Relaxed structures from a DFT study of Si at the Σ5 (001) twist grain boundary in fcc Rh

They can include metastable forms and reference structures, such as a clean host or a free molecule. Learned potentials proposed many of the starting structures, and made any amorphous part.

A periodic cell (Rh149Si), relaxed in r2SCAN with the first 20 atoms held:
150
Lattice="6.0093 6.0093 0 -6.0093 6.0093 0 -1.7949 2.9904 29.013" pbc="T T T"
Rh 1.199 3.612 0.053
Rh 1.199 9.621 0.053
Rh -1.803 6.61 1.849
Rh 4.206 6.611 1.849
Rh 0.623 1.818 2.097
Rh -0.586 4.186 2.097
Rh -4.228 5.393 2.096
Rh 1.781 5.392 2.096
Rh 0.623 7.827 2.097
Rh -3.02 9.035 2.098
Rh 2.989 9.035 2.098
Rh -0.586 10.195 2.097
Rh -1.814 4.178 28.816
Rh -4.18 5.386 28.814
Rh -3.021 7.82 28.818
Rh 2.988 7.82 28.818
Rh -5.389 9.029 28.817
Rh 0.62 9.029 28.817
Rh -1.814 10.187 28.816
Rh -4.18 11.394 28.814
Rh -1.207 2.4 3.916
Rh -2.403 4.83 3.918
Rh 3.608 4.83 3.918
Rh -0.016 6.021 3.919
Rh -3.597 7.215 3.917
Rh 2.412 7.214 3.917
Rh -1.208 8.41 3.917
Rh -0.013 12.029 3.919
Rh 1.202 3.616 3.957
Rh 1.2 9.623 3.957
Rh 0.596 1.812 5.832
Rh -0.613 4.226 5.831
Rh -4.208 5.431 5.836
Rh 1.801 5.434 5.837
Rh -1.808 6.627 5.832
Rh 4.204 6.628 5.831
Rh 0.593 7.821 5.834
Rh -3.001 9.031 5.832
Rh 3.007 9.028 5.83
Rh -0.612 10.236 5.833
Rh -1.203 2.43 7.729
Rh 1.19 3.632 7.737
Rh -2.417 4.825 7.733
Rh -0.007 6.034 7.735
Rh -3.606 7.242 7.734
Rh 2.404 7.243 7.735
Rh -1.208 8.44 7.736
Rh 1.19 9.637 7.739
Rh -2.416 10.844 7.737
Rh -0.002 12.045 7.737
Rh -0.607 4.245 9.644
Rh -4.214 5.444 9.639
Rh 1.786 5.444 9.643
Rh -1.812 6.63 9.631
Rh 4.196 6.642 9.636
Rh -5.415 7.849 9.639
Rh 0.602 7.842 9.634
Rh 2.994 9.048 9.643
Rh -3.026 9.052 9.634
Rh -0.605 10.265 9.633
Rh -1.205 2.463 11.537
Rh -3.627 7.244 11.532
Rh -1.208 8.459 11.489
Rh 1.199 9.665 11.547
Rh -2.427 10.865 11.541
Rh 1.171 3.673 11.578
Rh -2.419 4.847 11.556
Rh -0.003 6.035 11.565
Rh 2.393 7.233 11.55
Rh 0.004 12.062 11.55
Rh -1.805 6.713 13.331
Rh -2.987 9.041 13.329
Rh 4.222 6.675 13.361
Rh -5.42 7.882 13.382
Rh 0.574 7.879 13.365
Rh 3.007 9.025 13.355
Rh -0.639 10.24 13.364
Rh -0.656 4.304 13.601
Rh -4.207 5.436 13.585
Rh 1.791 5.43 13.622
Rh -1.169 2.366 15.431
Rh -1.18 8.357 15.415
Rh -2.34 5.843 15.571
Rh -4.765 7.128 15.642
Rh 1.228 7.125 15.632
Rh -3.667 9.6 15.62
Rh -2.402 11.936 15.632
Rh 2.392 9.561 15.664
Rh 0.04 10.78 15.665
Si 0.095 4.785 15.764
Rh -0.588 6.549 17.446
Rh -2.969 7.754 17.43
Rh -1.768 4.13 17.46
Rh 1.811 5.349 17.508
Rh -4.167 5.36 17.493
Rh 3.029 7.753 17.468
Rh 0.6 8.944 17.466
Rh -5.419 8.961 17.451
Rh -1.798 10.14 17.452
Rh -0.588 12.582 17.465
Rh -1.184 2.35 19.381
Rh 0.002 4.754 19.383
Rh -2.379 5.964 19.372
Rh -4.783 7.154 19.383
Rh 1.209 7.166 19.378
Rh -1.197 8.371 19.378
Rh -3.59 9.554 19.371
Rh 2.411 9.553 19.378
Rh 0.004 10.767 19.371
Rh -2.371 11.977 19.382
Rh -1.798 4.166 21.272
Rh -4.197 5.371 21.274
Rh 1.817 5.363 21.273
Rh -0.583 6.571 21.277
Rh -2.992 7.764 21.278
Rh 3.015 7.764 21.278
Rh -5.396 8.975 21.273
Rh 0.617 8.98 21.273
Rh -1.792 10.169 21.273
Rh -0.587 12.576 21.28
Rh 0.016 4.774 23.178
Rh -2.393 5.971 23.181
Rh -4.8 7.185 23.181
Rh 1.213 7.184 23.179
Rh -7.209 8.38 23.175
Rh -1.194 8.378 23.177
Rh -3.593 9.579 23.177
Rh 2.413 9.584 23.176
Rh 0.016 10.783 23.182
Rh -2.392 11.977 23.18
Rh -1.786 4.184 25.079
Rh -4.201 5.392 25.081
Rh -0.592 6.586 25.077
Rh -2.994 7.78 25.082
Rh 3.015 7.78 25.082
Rh -5.409 8.986 25.079
Rh 0.603 8.986 25.082
Rh -1.785 10.191 25.081
Rh -4.199 11.399 25.078
Rh -0.594 12.594 25.079
Rh 0.003 4.804 26.995
Rh -2.384 5.997 26.995
Rh -4.814 7.192 26.995
Rh 1.195 7.191 26.996
Rh -7.201 8.384 26.997
Rh -1.191 8.383 26.997
Rh -3.599 9.599 26.957
Rh 2.41 9.599 26.958
Rh 0.003 10.814 26.997
Rh -2.385 12.006 26.995

A periodic cell (Rh149Si), relaxed in r2SCAN with the first 20 atoms held:
150
Lattice="6.0093 6.0093 0 -6.0093 6.0093 0 -1.7949 2.9904 29.013" pbc="T T T"
Rh 1.199 3.612 0.053
Rh 1.199 9.621 0.053
Rh -1.803 6.61 1.849
Rh 4.206 6.611 1.849
Rh 0.623 1.818 2.097
Rh -0.586 4.186 2.097
Rh -4.228 5.393 2.096
Rh 1.781 5.392 2.096
Rh 0.623 7.827 2.097
Rh -3.02 9.035 2.098
Rh 2.989 9.035 2.098
Rh -0.586 10.195 2.097
Rh -1.814 4.178 28.816
Rh -4.18 5.386 28.814
Rh -3.021 7.82 28.818
Rh 2.988 7.82 28.818
Rh -5.389 9.029 28.817
Rh 0.62 9.029 28.817
Rh -1.814 10.187 28.816
Rh -4.18 11.394 28.814
Rh -1.215 2.391 3.916
Rh -2.409 4.82 3.919
Rh 3.599 4.822 3.919
Rh -0.023 6.012 3.916
Rh -3.605 7.206 3.919
Rh 2.404 7.207 3.919
Rh -1.215 8.402 3.916
Rh -0.023 12.021 3.916
Rh 1.193 3.606 3.957
Rh 1.194 9.617 3.956
Rh 0.58 1.794 5.832
Rh -0.627 4.207 5.832
Rh -4.221 5.416 5.836
Rh 1.784 5.417 5.837
Rh -1.821 6.608 5.831
Rh 4.186 6.61 5.833
Rh 0.579 7.806 5.83
Rh -3.017 9.012 5.831
Rh 2.992 9.012 5.833
Rh -0.627 10.219 5.831
Rh -1.226 2.398 7.736
Rh 1.169 3.605 7.738
Rh -2.434 4.803 7.735
Rh -0.029 6.01 7.735
Rh -3.626 7.217 7.735
Rh 2.374 7.218 7.739
Rh -1.225 8.413 7.729
Rh 1.166 9.62 7.74
Rh -2.439 10.812 7.733
Rh -0.028 12.018 7.734
Rh -0.635 4.217 9.634
Rh -4.245 5.412 9.638
Rh 1.765 5.401 9.643
Rh -1.841 6.608 9.636
Rh 4.165 6.598 9.63
Rh -5.431 7.812 9.636
Rh 0.565 7.81 9.639
Rh -3.047 9.017 9.644
Rh 2.953 9.02 9.633
Rh -0.642 10.218 9.64
Rh -1.252 2.409 11.489
Rh -2.456 4.816 11.543
Rh 2.352 7.196 11.538
Rh -1.267 8.422 11.537
Rh -0.039 12.009 11.533
Rh 1.174 3.611 11.569
Rh -0.029 6.011 11.551
Rh -3.649 7.203 11.557
Rh 1.155 9.629 11.552
Rh -2.474 10.797 11.575
Rh 4.173 6.641 13.33
Rh -5.516 7.821 13.335
Rh -0.674 4.191 13.365
Rh -1.82 6.624 13.355
Rh 0.533 7.843 13.365
Rh 2.977 8.987 13.358
Rh -0.677 10.217 13.383
Rh -4.236 5.413 13.584
Rh 1.773 5.411 13.611
Rh -3.105 8.972 13.599
Rh -1.148 2.406 15.416
Rh -1.166 8.427 15.43
Rh 0.094 4.807 15.634
Rh 1.281 7.188 15.629
Rh -4.644 7.251 15.572
Rh 0.087 10.837 15.647
Rh -2.391 11.918 15.609
Rh -2.349 5.972 15.657
Rh 2.44 9.63 15.666
Si -3.581 9.681 15.774
Rh -5.346 9.002 17.449
Rh -0.543 12.631 17.431
Rh -1.732 4.181 17.462
Rh -4.155 5.424 17.494
Rh 1.865 5.395 17.51
Rh -0.541 6.611 17.465
Rh -2.928 7.824 17.46
Rh 3.079 7.792 17.45
Rh 0.639 9.001 17.464
Rh -1.748 10.183 17.455
Rh -1.161 2.384 19.377
Rh 0.042 4.793 19.376
Rh -2.34 5.995 19.38
Rh -4.76 7.212 19.374
Rh 1.244 7.22 19.383
Rh -1.146 8.406 19.381
Rh -3.551 9.596 19.384
Rh 2.455 9.598 19.37
Rh 0.057 10.821 19.382
Rh -2.342 12.014 19.372
Rh -1.769 4.202 21.273
Rh -4.169 5.399 21.275
Rh 1.848 5.402 21.273
Rh -0.554 6.6 21.282
Rh -2.964 7.796 21.273
Rh 3.051 7.802 21.273
Rh -5.37 9.01 21.272
Rh 0.644 9.009 21.275
Rh -1.763 10.208 21.272
Rh -0.554 12.613 21.283
Rh 0.038 4.801 23.178
Rh -2.373 5.996 23.179
Rh -4.777 7.209 23.181
Rh 1.236 7.21 23.178
Rh -7.183 8.408 23.177
Rh -1.175 8.403 23.174
Rh -3.573 9.607 23.175
Rh 2.436 9.607 23.18
Rh 0.037 10.807 23.182
Rh -2.369 12.007 23.18
Rh -1.771 4.202 25.082
Rh -4.185 5.409 25.082
Rh -0.578 6.603 25.081
Rh -2.98 7.797 25.077
Rh 3.031 7.798 25.08
Rh -5.393 9.005 25.079
Rh 0.617 9.003 25.081
Rh -1.771 10.208 25.079
Rh -4.184 11.419 25.078
Rh -0.578 12.612 25.081
Rh 0.011 4.814 26.997
Rh -2.377 6.006 26.995
Rh -4.806 7.2 26.996
Rh 1.204 7.2 26.995
Rh -7.194 8.393 26.997
Rh -1.185 8.392 26.997
Rh -3.592 9.608 26.957
Rh 2.417 9.607 26.959
Rh 0.01 10.822 26.996
Rh -2.377 12.015 26.996

A periodic cell (Rh149Si), relaxed in r2SCAN with the first 20 atoms held:
150
Lattice="6.0093 6.0093 0 -6.0093 6.0093 0 -1.7949 2.9904 29.013" pbc="T T T"
Rh 1.199 3.612 0.053
Rh 1.199 9.621 0.053
Rh -1.803 6.61 1.849
Rh 4.206 6.611 1.849
Rh 0.623 1.818 2.097
Rh -0.586 4.186 2.097
Rh -4.228 5.393 2.096
Rh 1.781 5.392 2.096
Rh 0.623 7.827 2.097
Rh -3.02 9.035 2.098
Rh 2.989 9.035 2.098
Rh -0.586 10.195 2.097
Rh -1.814 4.178 28.816
Rh -4.18 5.386 28.814
Rh -3.021 7.82 28.818
Rh 2.988 7.82 28.818
Rh -5.389 9.029 28.817
Rh 0.62 9.029 28.817
Rh -1.814 10.187 28.816
Rh -4.18 11.394 28.814
Rh -1.206 2.4 3.916
Rh -2.398 4.83 3.917
Rh 3.608 4.831 3.919
Rh -0.012 6.022 3.915
Rh -3.593 7.216 3.919
Rh 2.414 7.216 3.918
Rh -1.204 8.412 3.919
Rh -0.012 12.03 3.917
Rh 1.203 3.614 3.958
Rh 1.204 9.625 3.956
Rh 0.6 1.813 5.832
Rh -0.608 4.225 5.833
Rh -4.199 5.436 5.836
Rh 1.804 5.434 5.838
Rh -1.8 6.628 5.834
Rh 4.205 6.627 5.832
Rh 0.601 7.825 5.833
Rh -2.996 9.031 5.833
Rh 3.013 9.031 5.829
Rh -0.606 10.238 5.833
Rh -1.197 2.427 7.735
Rh 1.195 3.632 7.741
Rh -2.404 4.828 7.737
Rh -0.001 6.037 7.733
Rh -3.599 7.243 7.738
Rh 2.408 7.247 7.735
Rh -1.193 8.444 7.737
Rh 1.202 9.648 7.741
Rh -2.409 10.842 7.737
Rh 0.002 12.045 7.732
Rh -0.607 4.256 9.634
Rh -4.217 5.435 9.637
Rh 1.806 5.45 9.634
Rh -1.809 6.64 9.632
Rh 4.22 6.654 9.626
Rh -5.396 7.845 9.641
Rh 0.621 7.841 9.632
Rh -3.013 9.054 9.63
Rh 2.998 9.052 9.643
Rh -0.598 10.263 9.642
Rh -1.177 2.44 11.518
Rh -2.415 4.865 11.547
Rh 0.01 6.057 11.545
Rh 2.402 7.234 11.547
Rh -1.208 8.46 11.503
Rh 1.226 3.667 11.554
Rh -3.606 7.256 11.561
Rh 1.192 9.676 11.564
Rh -2.423 10.859 11.556
Rh 0.021 12.065 11.58
Si -2.928 9.024 13.241
Rh 3.032 9.037 13.346
Rh -0.624 4.248 13.352
Rh -1.795 6.688 13.379
Rh 4.236 6.683 13.368
Rh 0.588 7.878 13.382
Rh -5.357 7.961 13.439
Rh -0.686 10.216 13.401
Rh -4.196 5.448 13.595
Rh 1.828 5.431 13.58
Rh -1.195 2.359 15.427
Rh -1.197 8.368 15.395
Rh -3.648 9.502 15.412
Rh -2.418 5.922 15.648
Rh 1.233 7.127 15.646
Rh -2.402 11.927 15.63
Rh 0.014 4.776 15.657
Rh -4.796 7.09 15.677
Rh 2.377 9.573 15.652
Rh 0.031 10.771 15.684
Rh -2.996 7.77 17.444
Rh -1.822 10.127 17.434
Rh -1.795 4.136 17.468
Rh -4.199 5.344 17.523
Rh 1.812 5.33 17.475
Rh -0.598 6.568 17.46
Rh 3.021 7.751 17.461
Rh 0.589 8.947 17.473
Rh -5.413 8.957 17.455
Rh -0.61 12.567 17.478
Rh -1.196 2.35 19.376
Rh -0.002 4.756 19.372
Rh -2.391 5.963 19.379
Rh -4.805 7.173 19.378
Rh 1.203 7.16 19.375
Rh -1.206 8.359 19.372
Rh 2.411 9.547 19.38
Rh -3.6 9.557 19.369
Rh -0.011 10.761 19.378
Rh -2.399 11.964 19.372
Rh -1.805 4.167 21.274
Rh -4.209 5.364 21.274
Rh 1.806 5.364 21.281
Rh -0.592 6.566 21.28
Rh -3.002 7.764 21.276
Rh 3.013 7.761 21.273
Rh -5.406 8.978 21.276
Rh 0.604 8.968 21.272
Rh -1.805 10.172 21.276
Rh -0.592 12.576 21.28
Rh 0.008 4.774 23.182
Rh -2.402 5.969 23.179
Rh -4.807 7.182 23.18
Rh 1.206 7.182 23.182
Rh -7.214 8.38 23.176
Rh -1.204 8.377 23.176
Rh -3.602 9.579 23.178
Rh 2.407 9.578 23.176
Rh 0.009 10.78 23.179
Rh -2.398 11.978 23.181
Rh -1.791 4.182 25.08
Rh -4.206 5.39 25.08
Rh -0.599 6.585 25.08
Rh -3 7.779 25.078
Rh 3.011 7.779 25.079
Rh -5.413 8.985 25.081
Rh 0.597 8.985 25.08
Rh -1.79 10.19 25.08
Rh -4.205 11.4 25.08
Rh -0.598 12.594 25.08
Rh 0.001 4.804 26.996
Rh -2.388 5.997 26.994
Rh -4.817 7.191 26.996
Rh 1.193 7.191 26.995
Rh -7.204 8.383 26.997
Rh -1.194 8.383 26.998
Rh -3.602 9.598 26.957
Rh 2.408 9.599 26.958
Rh 0.001 10.813 26.996
Rh -2.387 12.006 26.995

A periodic cell (Rh149Si), relaxed in r2SCAN with the first 20 atoms held:
150
Lattice="6.0093 6.0093 0 -6.0093 6.0093 0 -1.7949 2.9904 29.013" pbc="T T T"
Rh 1.199 3.612 0.053
Rh 1.199 9.621 0.053
Rh -1.803 6.61 1.849
Rh 4.206 6.611 1.849
Rh 0.623 1.818 2.097
Rh -0.586 4.186 2.097
Rh -4.228 5.393 2.096
Rh 1.781 5.392 2.096
Rh 0.623 7.827 2.097
Rh -3.02 9.035 2.098
Rh 2.989 9.035 2.098
Rh -0.586 10.195 2.097
Rh -1.814 4.178 28.816
Rh -4.18 5.386 28.814
Rh -3.021 7.82 28.818
Rh 2.988 7.82 28.818
Rh -5.389 9.029 28.817
Rh 0.62 9.029 28.817
Rh -1.814 10.187 28.816
Rh -4.18 11.394 28.814
Rh -1.216 2.393 3.918
Rh -2.41 4.822 3.918
Rh 3.601 4.821 3.92
Rh -0.023 6.012 3.917
Rh -3.604 7.209 3.918
Rh 2.404 7.206 3.921
Rh -1.214 8.401 3.915
Rh -0.022 12.024 3.919
Rh 1.194 3.608 3.955
Rh 1.194 9.617 3.954
Rh 0.58 1.798 5.834
Rh -0.63 4.21 5.833
Rh -4.224 5.421 5.835
Rh 1.786 5.416 5.838
Rh -1.821 6.611 5.831
Rh 4.188 6.612 5.834
Rh 0.582 7.804 5.83
Rh -3.013 9.013 5.834
Rh 2.992 9.015 5.833
Rh -0.626 10.22 5.831
Rh -1.226 2.408 7.737
Rh 1.169 3.607 7.736
Rh -2.443 4.81 7.737
Rh -0.029 6.009 7.736
Rh -3.624 7.224 7.738
Rh 2.379 7.22 7.739
Rh -1.218 8.413 7.735
Rh 1.169 9.618 7.736
Rh -2.437 10.813 7.737
Rh -0.025 12.02 7.738
Rh -0.63 4.228 9.632
Rh -4.233 5.402 9.637
Rh 1.762 5.416 9.634
Rh -1.84 6.606 9.637
Rh 4.166 6.604 9.625
Rh -5.438 7.808 9.637
Rh 0.557 7.828 9.632
Rh -3.053 9.011 9.634
Rh 2.959 9.021 9.641
Rh -0.635 10.23 9.641
Rh -1.25 2.402 11.503
Rh 1.157 3.619 11.546
Rh -0.023 6.013 11.547
Rh -3.662 7.198 11.548
Rh -1.239 8.441 11.519
Rh -2.461 4.803 11.56
Rh 2.365 7.19 11.559
Rh 1.159 9.639 11.583
Rh -2.463 10.842 11.551
Rh -0.049 12.022 11.563
Si 4.196 6.694 13.246
Rh -1.827 6.639 13.349
Rh -0.664 4.198 13.38
Rh -5.484 7.826 13.38
Rh 0.532 7.845 13.368
Rh 3.004 8.939 13.395
Rh -3.043 8.992 13.35
Rh -0.748 10.267 13.438
Rh -4.247 5.421 13.595
Rh 1.779 5.431 13.581
Rh -1.166 2.392 15.395
Rh -1.161 8.408 15.425
Rh -2.291 11.963 15.412
Rh -4.723 7.182 15.643
Rh 1.287 7.197 15.626
Rh 0.079 4.822 15.652
Rh -2.363 5.967 15.652
Rh -3.581 9.615 15.657
Rh 2.445 9.63 15.683
Rh 0.118 10.812 15.68
Rh 3.087 7.779 17.436
Rh -0.561 12.612 17.444
Rh -1.741 4.177 17.472
Rh -4.146 5.4 17.522
Rh 1.877 5.405 17.475
Rh -0.543 6.612 17.46
Rh -2.939 7.807 17.467
Rh -5.369 8.999 17.461
Rh 0.649 8.989 17.479
Rh -1.749 10.195 17.452
Rh -1.152 2.382 19.371
Rh 0.045 4.794 19.373
Rh -2.34 6.003 19.381
Rh -4.763 7.208 19.381
Rh 1.253 7.201 19.376
Rh -1.152 8.403 19.377
Rh -3.557 9.6 19.37
Rh 2.455 9.59 19.378
Rh 0.033 10.805 19.377
Rh -2.35 12.01 19.369
Rh -1.761 4.197 21.272
Rh -4.165 5.392 21.273
Rh 1.844 5.397 21.28
Rh -0.554 6.604 21.278
Rh -2.968 7.795 21.274
Rh 3.046 7.795 21.276
Rh -5.369 9.009 21.275
Rh 0.64 9.008 21.276
Rh -1.77 10.206 21.276
Rh -0.557 12.608 21.279
Rh 0.038 4.799 23.182
Rh -2.371 5.994 23.179
Rh -4.778 7.205 23.179
Rh 1.232 7.209 23.181
Rh -7.184 8.404 23.175
Rh -1.179 8.403 23.177
Rh -3.576 9.604 23.179
Rh 2.437 9.604 23.177
Rh 0.037 10.806 23.18
Rh -2.372 12.003 23.181
Rh -1.771 4.199 25.08
Rh -4.186 5.407 25.08
Rh -0.58 6.602 25.078
Rh -2.98 7.795 25.078
Rh 3.031 7.797 25.078
Rh -5.394 9.002 25.082
Rh 0.616 9.003 25.082
Rh -1.772 10.208 25.081
Rh -4.186 11.417 25.081
Rh -0.579 12.61 25.078
Rh 0.01 4.813 26.996
Rh -2.378 6.005 26.996
Rh -4.806 7.199 26.994
Rh 1.203 7.2 26.995
Rh -7.195 8.392 26.997
Rh -1.185 8.392 26.997
Rh -3.592 9.607 26.957
Rh 2.417 9.607 26.958
Rh 0.01 10.822 26.996
Rh -2.377 12.015 26.996

A periodic cell (Rh149Si), relaxed in r2SCAN with the first 20 atoms held:
150
Lattice="6.0093 6.0093 0 -6.0093 6.0093 0 -1.7949 2.9904 29.013" pbc="T T T"
Rh 1.199 3.612 0.053
Rh 1.199 9.621 0.053
Rh -1.803 6.61 1.849
Rh 4.206 6.611 1.849
Rh 0.623 1.818 2.097
Rh -0.586 4.186 2.097
Rh -4.228 5.393 2.096
Rh 1.781 5.392 2.096
Rh 0.623 7.827 2.097
Rh -3.02 9.035 2.098
Rh 2.989 9.035 2.098
Rh -0.586 10.195 2.097
Rh -1.814 4.178 28.816
Rh -4.18 5.386 28.814
Rh -3.021 7.82 28.818
Rh 2.988 7.82 28.818
Rh -5.389 9.029 28.817
Rh 0.62 9.029 28.817
Rh -1.814 10.187 28.816
Rh -4.18 11.394 28.814
Rh -1.195 2.39 3.917
Rh -2.391 4.819 3.92
Rh 3.619 4.822 3.918
Rh -0.004 6.013 3.92
Rh -3.585 7.206 3.915
Rh 2.425 7.206 3.916
Rh -1.197 8.401 3.915
Rh -0.001 12.021 3.919
Rh 1.212 3.607 3.958
Rh 1.212 9.613 3.956
Rh 0.621 1.793 5.833
Rh -0.59 4.208 5.834
Rh -4.183 5.412 5.836
Rh 1.825 5.417 5.838
Rh -1.784 6.61 5.832
Rh 4.229 6.609 5.835
Rh 0.616 7.805 5.834
Rh -2.979 9.014 5.83
Rh 3.031 9.01 5.833
Rh -0.589 10.217 5.831
Rh -1.164 2.402 7.737
Rh 1.227 3.605 7.741
Rh -2.384 4.802 7.738
Rh 0.026 6.011 7.738
Rh -3.572 7.216 7.733
Rh 2.438 7.219 7.733
Rh -1.172 8.415 7.736
Rh 1.222 9.611 7.741
Rh -2.38 10.814 7.735
Rh 0.033 12.014 7.737
Rh -0.561 4.216 9.63
Rh -4.18 5.42 9.638
Rh 1.843 5.407 9.634
Rh -1.77 6.601 9.636
Rh 4.235 6.592 9.626
Rh -5.361 7.809 9.641
Rh 0.65 7.819 9.634
Rh -2.96 9.002 9.631
Rh 3.035 9.021 9.638
Rh -0.564 10.224 9.643
Rh -1.154 2.407 11.501
Rh 2.45 7.201 11.544
Rh -1.167 8.388 11.518
Rh -2.377 10.821 11.546
Rh 1.242 3.63 11.559
Rh -2.352 4.81 11.562
Rh 0.063 5.991 11.552
Rh -3.561 7.19 11.582
Rh 1.26 9.631 11.55
Rh 0.061 12.031 11.562
Si -0.592 4.128 13.243
Rh -0.577 10.193 13.347
Rh -1.655 6.562 13.438
Rh 4.269 6.624 13.379
Rh 0.641 7.841 13.354
Rh -5.408 7.9 13.401
Rh -2.932 8.987 13.364
Rh 3.086 9.005 13.377
Rh -4.163 5.396 13.597
Rh 1.827 5.386 13.582
Rh -1.238 2.394 15.399
Rh -0.107 4.841 15.416
Rh -1.237 8.4 15.426
Rh -3.687 9.608 15.628
Rh 2.323 9.623 15.646
Rh -2.475 11.982 15.65
Rh -2.515 5.993 15.678
Rh -4.845 7.173 15.679
Rh 1.182 7.189 15.655
Rh -0.033 10.836 15.655
Rh -1.837 4.192 17.444
Rh -5.484 9.027 17.436
Rh -4.26 5.394 17.522
Rh 1.736 5.391 17.474
Rh -0.649 6.61 17.452
Rh -3.047 7.816 17.477
Rh 2.972 7.805 17.461
Rh 0.542 8.998 17.469
Rh -1.855 10.193 17.461
Rh -0.656 12.627 17.471
Rh -1.243 2.405 19.371
Rh -0.049 4.798 19.369
Rh -2.431 6.002 19.377
Rh -4.853 7.216 19.379
Rh 1.16 7.205 19.373
Rh -1.243 8.402 19.376
Rh -3.65 9.604 19.374
Rh 2.366 9.597 19.38
Rh -0.058 10.804 19.381
Rh -2.443 12.013 19.373
Rh -1.84 4.2 21.275
Rh -4.242 5.407 21.274
Rh 1.769 5.402 21.28
Rh -0.626 6.602 21.281
Rh -3.037 7.798 21.276
Rh 2.971 7.798 21.275
Rh -5.443 9.011 21.276
Rh 0.57 9.01 21.274
Rh -1.843 10.203 21.274
Rh -0.635 12.611 21.276
Rh -0.019 4.799 23.181
Rh -2.427 5.997 23.18
Rh -4.834 7.209 23.18
Rh 1.179 7.211 23.182
Rh -7.243 8.404 23.175
Rh -1.23 8.405 23.176
Rh -3.629 9.605 23.178
Rh 2.38 9.609 23.176
Rh -0.019 10.808 23.179
Rh -2.428 12.004 23.182
Rh -1.81 4.201 25.079
Rh -4.224 5.409 25.08
Rh -0.617 6.604 25.078
Rh -3.018 7.797 25.081
Rh 2.992 7.797 25.081
Rh -5.432 9.003 25.081
Rh 0.579 9.005 25.08
Rh -1.809 10.208 25.08
Rh -4.224 11.417 25.08
Rh -0.617 12.611 25.078
Rh -0.009 4.814 26.996
Rh -2.397 6.006 26.994
Rh -4.826 7.2 26.996
Rh 1.183 7.2 26.997
Rh -7.213 8.393 26.997
Rh -1.204 8.393 26.997
Rh -3.611 9.607 26.957
Rh 2.399 9.607 26.958
Rh -0.008 10.823 26.997
Rh -2.397 12.015 26.994
